Relaxed structures: Pm-3m ScAl3(100) on Fm-3m TaN(100)

5 cells of ScAl3(100) on 9 of TaN(100), with [02-1] along [011]; the film is strained by +2.1% and +2.1% in the plane and −1.1% along its normal. The learned potential PET-MAD placed the film on the substrate, for up to three pairs of terminations. DFT then relaxed up to 6 Å on each side of the interface, with the rest of the substrate held and the rest of the film rigid, and the same atoms of each slab alone.

The interface (45 Al, 54 N, 15 Sc and 54 Ta atoms), relaxed in r2SCAN+rVV10:
168
Lattice="9.3095 0 0 0 9.3095 0 0 0 38.4" pbc="T T F"
N 2.826 3.003 7.326
N 5.929 3.003 7.326
N 9.032 3.003 7.326
N 2.826 6.106 7.326
N 5.929 6.106 7.326
N 9.032 6.106 7.326
N 2.826 9.209 7.326
N 5.929 9.209 7.326
N 9.032 9.209 7.326
Ta 1.272 1.448 7.687
Ta 4.376 1.448 7.687
Ta 7.479 1.448 7.687
Ta 1.272 4.551 7.687
Ta 4.376 4.551 7.687
Ta 7.479 4.551 7.687
Ta 1.272 7.654 7.687
Ta 4.376 7.654 7.687
Ta 7.479 7.654 7.687
Ta 2.865 3.025 9.612
Ta 5.969 3.025 9.612
Ta 9.072 3.025 9.612
Ta 2.865 6.128 9.612
Ta 5.969 6.128 9.612
Ta 9.072 6.128 9.612
Ta 2.865 9.231 9.612
Ta 5.969 9.231 9.612
Ta 9.072 9.231 9.612
N 1.314 1.476 9.864
N 4.418 1.476 9.864
N 7.521 1.476 9.864
N 1.314 4.58 9.864
N 4.418 4.58 9.864
N 7.521 4.58 9.864
N 1.314 7.683 9.864
N 4.418 7.683 9.864
N 7.521 7.683 9.864
N 2.802 3.011 11.867
N 5.905 3.011 11.867
N 9.009 3.011 11.867
N 2.802 6.114 11.867
N 5.905 6.114 11.867
N 9.009 6.114 11.867
N 2.802 9.217 11.867
N 5.905 9.217 11.867
N 9.009 9.217 11.867
Ta 1.259 1.462 12.078
Ta 4.362 1.462 12.078
Ta 7.465 1.462 12.078
Ta 1.259 4.565 12.078
Ta 4.362 4.565 12.078
Ta 7.465 4.565 12.078
Ta 1.259 7.668 12.078
Ta 4.362 7.668 12.078
Ta 7.465 7.668 12.078
Ta 6.193 0.159 14.04
Ta 9.308 0.173 14.036
Ta 3.108 3.269 14.039
Ta 6.195 3.284 14.048
Ta 9.303 3.265 14.05
Ta 0.003 6.359 14.049
Ta 3.091 6.373 14.039
Ta 6.215 6.369 14.048
Ta 3.102 0.171 14.052
N 1.538 1.714 14.365
N 4.643 1.713 14.367
N 7.731 1.707 14.353
N 1.544 4.804 14.363
N 4.639 4.825 14.361
N 7.74 4.809 14.401
N 1.533 7.919 14.356
N 4.636 7.906 14.356
N 7.754 7.914 14.354
N 3.045 0.098 16.334
N 6.127 0.051 16.292
N 9.254 0.175 16.288
N 3.087 3.191 16.285
N 6.145 3.204 16.337
N 9.249 3.213 16.342
N 2.975 6.33 16.294
N 6.134 6.318 16.338
N 9.234 6.32 16.339
Ta 4.617 1.611 16.594
Ta 7.698 1.622 16.57
Ta 1.525 1.685 16.601
Ta 4.528 4.734 16.561
Ta 1.509 4.763 16.579
Ta 7.678 4.764 16.625
Ta 4.555 7.814 16.585
Ta 1.426 7.895 16.586
Ta 7.682 7.918 16.569
Ta 3.334 6.383 18.548
Ta 6.1 0.406 18.552
Ta 2.778 3.166 18.561
Ta 9.124 3.209 18.591
Ta 6.14 3.378 18.59
Ta 9.3 6.195 18.593
Ta 6.302 6.363 18.583
Ta 0.012 9.162 18.553
Ta 3.052 0.134 18.748
N 1.32 1.572 18.807
N 7.738 1.659 18.826
N 4.503 1.863 18.787
N 4.59 4.757 18.817
N 1.619 7.708 18.786
N 7.688 7.906 18.825
N 4.784 7.995 18.774
N 1.532 4.807 18.85
N 7.717 4.794 18.962
Sc 4.234 2.535 20.947
Sc 1.879 7.017 20.941
Sc 5.457 8.256 20.936
Sc 0.625 1.296 20.956
Al 6.964 1.771 21.006
Al 1.409 4.03 21.013
Al 4.705 5.519 21.005
Al 8.45 7.785 20.999
Sc 7.711 4.776 21.149
Al 3.049 0.126 21.592
Al 7.71 0.122 23.076
Al 8.682 2.881 23.104
Al 5.811 3.807 23.1
Al 3.057 4.779 23.079
Al 0.3 5.752 23.099
Al 6.736 6.68 23.096
Al 5.021 1.011 23.18
Al 2.166 2.091 23.181
Al 3.944 7.468 23.18
Al 1.089 8.541 23.182
Al 3.056 0.125 25.142
Sc 7.71 4.781 25.095
Sc 0.262 1.073 25.208
Al 6.799 1.982 25.16
Sc 4.005 2.919 25.208
Al 1.199 3.869 25.16
Al 4.913 5.691 25.159
Sc 2.108 6.64 25.21
Al 8.622 7.578 25.16
Sc 5.85 8.485 25.209
Al 7.71 0.128 27.211
Al 4.918 1.054 27.211
Al 2.124 1.99 27.211
Al 8.642 2.916 27.211
Al 5.848 3.852 27.211
Al 3.056 4.778 27.211
Al 0.263 5.714 27.211
Al 6.78 6.64 27.211
Al 3.986 7.576 27.211
Al 1.194 8.502 27.211
Sc 0.261 1.055 29.213
Sc 3.985 2.917 29.213
Sc 7.709 4.779 29.213
Sc 2.123 6.641 29.213
Sc 5.847 8.503 29.213
Al 3.055 0.125 29.276
Al 6.778 1.987 29.276
Al 1.193 3.849 29.276
Al 4.917 5.711 29.276
Al 8.64 7.573 29.276
Al 7.709 0.129 31.274
Al 4.918 1.057 31.274
Al 2.123 1.991 31.274
Al 8.642 2.919 31.274
Al 5.847 3.853 31.274
Al 3.056 4.78 31.274
Al 0.262 5.715 31.274
Al 6.78 6.642 31.274
Al 3.985 7.577 31.274
Al 1.195 8.504 31.274

The strained slab of Pm-3m ScAl3(100) alone (45 Al and 15 Sc atoms), relaxed in r2SCAN+rVV10:
60
Lattice="9.3095 0 0 0 9.3095 0 0 0 24" pbc="T T F"
Sc 0.092 0.919 6.917
Sc 3.816 2.781 6.917
Sc 7.54 4.643 6.917
Sc 1.954 6.505 6.917
Sc 5.678 8.367 6.917
Al 6.609 1.85 6.99
Al 1.023 3.712 6.99
Al 4.747 5.574 6.99
Al 8.471 7.436 6.99
Al 2.885 9.298 6.99
Al 4.747 0.919 8.921
Al 1.954 1.85 8.921
Al 8.471 2.781 8.921
Al 5.678 3.712 8.921
Al 2.885 4.643 8.921
Al 0.092 5.574 8.921
Al 6.609 6.505 8.921
Al 3.816 7.436 8.921
Al 1.024 8.367 8.921
Al 7.54 9.298 8.921
Sc 0.092 0.919 10.966
Al 6.609 1.85 10.975
Sc 3.816 2.781 10.966
Al 1.023 3.712 10.975
Sc 7.54 4.643 10.966
Al 4.747 5.574 10.975
Sc 1.954 6.504 10.966
Al 8.471 7.436 10.975
Sc 5.678 8.366 10.966
Al 2.885 9.298 10.975
Al 4.747 0.917 13
Al 1.954 1.852 13.001
Al 8.471 2.779 13
Al 5.678 3.714 13.001
Al 2.885 4.64 13
Al 0.092 5.576 13.001
Al 6.609 6.502 13
Al 3.816 7.438 13.001
Al 1.023 8.364 13
Al 7.54 9.3 13.001
Sc 0.09 0.917 15.003
Sc 3.814 2.779 15.003
Sc 7.538 4.641 15.003
Sc 1.952 6.503 15.003
Sc 5.676 8.365 15.003
Al 6.608 1.849 15.065
Al 1.022 3.711 15.065
Al 4.746 5.573 15.065
Al 8.47 7.435 15.065
Al 2.884 9.297 15.065
Al 4.748 0.919 17.064
Al 1.953 1.853 17.064
Al 8.472 2.781 17.064
Al 5.677 3.715 17.064
Al 2.886 4.643 17.064
Al 0.091 5.577 17.064
Al 6.61 6.505 17.064
Al 3.815 7.439 17.064
Al 1.024 8.367 17.064
Al 7.539 9.301 17.064

The interface (45 Al, 54 N, 15 Sc and 54 Ta atoms), relaxed in r2SCAN+rVV10:
168
Lattice="9.3095 0 0 0 9.3095 0 0 0 38.4" pbc="T T F"
N 2.826 3.003 7.259
N 5.929 3.003 7.259
N 9.032 3.003 7.259
N 2.826 6.106 7.259
N 5.929 6.106 7.259
N 9.032 6.106 7.259
N 2.826 9.209 7.259
N 5.929 9.209 7.259
N 9.032 9.209 7.259
Ta 1.272 1.448 7.62
Ta 4.376 1.448 7.62
Ta 7.479 1.448 7.62
Ta 1.272 4.551 7.62
Ta 4.376 4.551 7.62
Ta 7.479 4.551 7.62
Ta 1.272 7.654 7.62
Ta 4.376 7.654 7.62
Ta 7.479 7.654 7.62
Ta 2.865 3.025 9.546
Ta 5.969 3.025 9.546
Ta 9.072 3.025 9.546
Ta 2.865 6.128 9.546
Ta 5.969 6.128 9.546
Ta 9.072 6.128 9.546
Ta 2.865 9.231 9.546
Ta 5.969 9.231 9.546
Ta 9.072 9.231 9.546
N 1.314 1.476 9.797
N 4.418 1.476 9.797
N 7.521 1.476 9.797
N 1.314 4.58 9.797
N 4.418 4.58 9.797
N 7.521 4.58 9.797
N 1.314 7.683 9.797
N 4.418 7.683 9.797
N 7.521 7.683 9.797
N 2.802 3.011 11.8
N 5.905 3.011 11.8
N 9.009 3.011 11.8
N 2.802 6.114 11.8
N 5.905 6.114 11.8
N 9.009 6.114 11.8
N 2.802 9.217 11.8
N 5.905 9.217 11.8
N 9.009 9.217 11.8
Ta 1.259 1.462 12.012
Ta 4.362 1.462 12.012
Ta 7.465 1.462 12.012
Ta 1.259 4.565 12.012
Ta 4.362 4.565 12.012
Ta 7.465 4.565 12.012
Ta 1.259 7.668 12.012
Ta 4.362 7.668 12.012
Ta 7.465 7.668 12.012
Ta 0.004 0.16 13.985
Ta 3.062 0.169 13.996
Ta 6.2 0.163 13.954
Ta 3.051 3.292 13.991
Ta 6.202 3.283 13.983
Ta 9.302 3.276 14.025
Ta 0.013 6.342 13.996
Ta 6.217 6.328 13.986
Ta 3.064 6.373 13.986
N 4.618 1.73 14.206
N 4.641 7.907 14.181
N 7.763 7.896 14.219
N 1.519 1.724 14.303
N 7.745 1.717 14.251
N 4.622 4.813 14.258
N 7.756 4.804 14.323
N 1.517 7.911 14.335
N 1.527 4.812 14.376
N 6.114 0.027 16.133
N 3.042 0.121 16.249
N 2.98 6.349 16.247
N 6.085 6.322 16.222
N 9.234 0.094 16.283
N 3.091 3.202 16.291
N 6.125 3.219 16.276
N 9.266 3.223 16.314
N 9.206 6.332 16.336
Ta 4.685 1.573 16.398
Ta 4.509 7.863 16.389
Ta 7.592 7.864 16.425
Ta 7.657 1.587 16.467
Ta 4.527 4.796 16.486
Ta 1.522 1.66 16.56
Ta 1.481 4.778 16.648
Ta 7.653 4.764 16.59
Ta 1.458 7.871 16.596
Ta 6.203 0.205 18.448
N 4.642 7.89 18.416
N 4.594 1.671 18.485
N 7.788 1.737 18.537
Ta 3.22 6.237 18.522
Ta 6.241 6.241 18.522
N 7.711 7.874 18.511
Ta 2.977 0.119 18.558
Ta 0.001 0.164 18.591
Ta 2.974 3.108 18.601
Ta 6.142 3.297 18.573
Ta 0.093 6.44 18.634
N 1.35 1.798 18.729
N 4.599 4.694 18.655
N 7.855 4.748 18.78
N 1.436 4.682 18.927
N 1.642 7.835 18.897
Ta 9.085 3.154 19.439
Al 1.66 4.557 20.936
Al 7.856 5.354 20.887
Al 2.311 7.463 21.008
Al 6.892 2.427 21.149
Al 5.169 6.272 21.111
Al 0.54 1.274 21.22
Al 4.262 3.373 21.17
Al 8.851 8.027 21.156
Al 6.143 9.057 21.22
Al 3.411 0.714 21.26
Sc 8.953 3.481 22.942
Al 6.103 4.377 23.115
Al 0.55 6.275 23.089
Al 4.278 8.129 23.127
Al 7.969 0.62 23.193
Al 2.431 2.498 23.166
Sc 3.317 5.335 23.151
Sc 7.057 7.136 23.233
Sc 5.202 1.598 23.316
Sc 1.473 9.015 23.299
Al 3.337 0.662 25.242
Al 0.541 1.622 25.202
Al 7.105 2.532 25.196
Al 4.264 3.467 25.218
Al 1.452 4.383 25.161
Al 7.998 5.272 25.173
Al 5.188 6.23 25.206
Al 2.405 7.153 25.212
Al 8.906 8.091 25.224
Al 6.123 9.01 25.233
Al 7.992 0.652 27.243
Sc 5.198 1.583 27.234
Al 2.406 2.513 27.243
Sc 8.922 3.445 27.234
Al 6.13 4.375 27.243
Sc 3.337 5.307 27.234
Al 0.544 6.237 27.243
Sc 7.06 7.169 27.234
Al 4.268 8.099 27.243
Sc 1.475 9.03 27.234
Al 3.336 0.657 29.29
Al 0.544 1.586 29.29
Al 7.059 2.519 29.29
Al 4.268 3.448 29.29
Al 1.474 4.381 29.29
Al 7.991 5.31 29.29
Al 5.198 6.243 29.29
Al 2.406 7.172 29.29
Al 8.921 8.105 29.29
Al 6.129 9.033 29.29
Al 7.992 0.655 31.283
Sc 5.197 1.585 31.274
Al 2.406 2.517 31.283
Sc 8.921 3.447 31.274
Al 6.13 4.379 31.283
Sc 3.335 5.309 31.274
Al 0.544 6.241 31.283
Sc 7.059 7.171 31.274
Al 4.268 8.103 31.283
Sc 1.473 9.033 31.274

The strained slab of Pm-3m ScAl3(100) alone (45 Al and 15 Sc atoms), relaxed in r2SCAN+rVV10:
60
Lattice="9.3095 0 0 0 9.3095 0 0 0 24" pbc="T T F"
Al 3.093 0.489 6.898
Al 0.301 1.419 6.898
Al 6.817 2.351 6.898
Al 4.025 3.281 6.898
Al 1.231 4.213 6.898
Al 7.748 5.143 6.898
Al 4.955 6.075 6.898
Al 2.163 7.005 6.898
Al 8.679 7.937 6.898
Al 5.886 8.867 6.898
Al 7.748 0.488 8.931
Al 2.163 2.35 8.931
Al 5.886 4.212 8.931
Al 0.301 6.074 8.931
Al 4.025 7.936 8.931
Sc 4.956 1.419 8.991
Sc 8.679 3.281 8.991
Sc 3.094 5.143 8.991
Sc 6.817 7.005 8.991
Sc 1.232 8.867 8.991
Al 3.094 0.487 10.99
Al 0.301 1.419 10.99
Al 6.818 2.349 10.99
Al 4.025 3.281 10.99
Al 1.232 4.211 10.99
Al 7.749 5.143 10.99
Al 4.956 6.073 10.99
Al 2.163 7.005 10.99
Al 8.68 7.935 10.99
Al 5.887 8.867 10.99
Al 7.75 0.487 13.024
Sc 4.956 1.418 13.015
Al 2.164 2.349 13.024
Sc 8.68 3.28 13.015
Al 5.888 4.211 13.024
Sc 3.094 5.142 13.015
Al 0.302 6.073 13.024
Sc 6.818 7.004 13.015
Al 4.026 7.935 13.024
Sc 1.232 8.866 13.015
Al 3.094 0.493 15.071
Al 0.302 1.421 15.071
Al 6.817 2.355 15.071
Al 4.025 3.283 15.071
Al 1.232 4.217 15.071
Al 7.749 5.145 15.071
Al 4.955 6.078 15.071
Al 2.163 7.007 15.071
Al 8.679 7.94 15.071
Al 5.887 8.869 15.071
Al 7.75 0.491 17.064
Sc 4.955 1.421 17.055
Al 2.164 2.353 17.064
Sc 8.678 3.283 17.055
Al 5.888 4.215 17.064
Sc 3.093 5.145 17.055
Al 0.302 6.077 17.064
Sc 6.816 7.007 17.055
Al 4.026 7.938 17.064
Sc 1.231 8.869 17.055
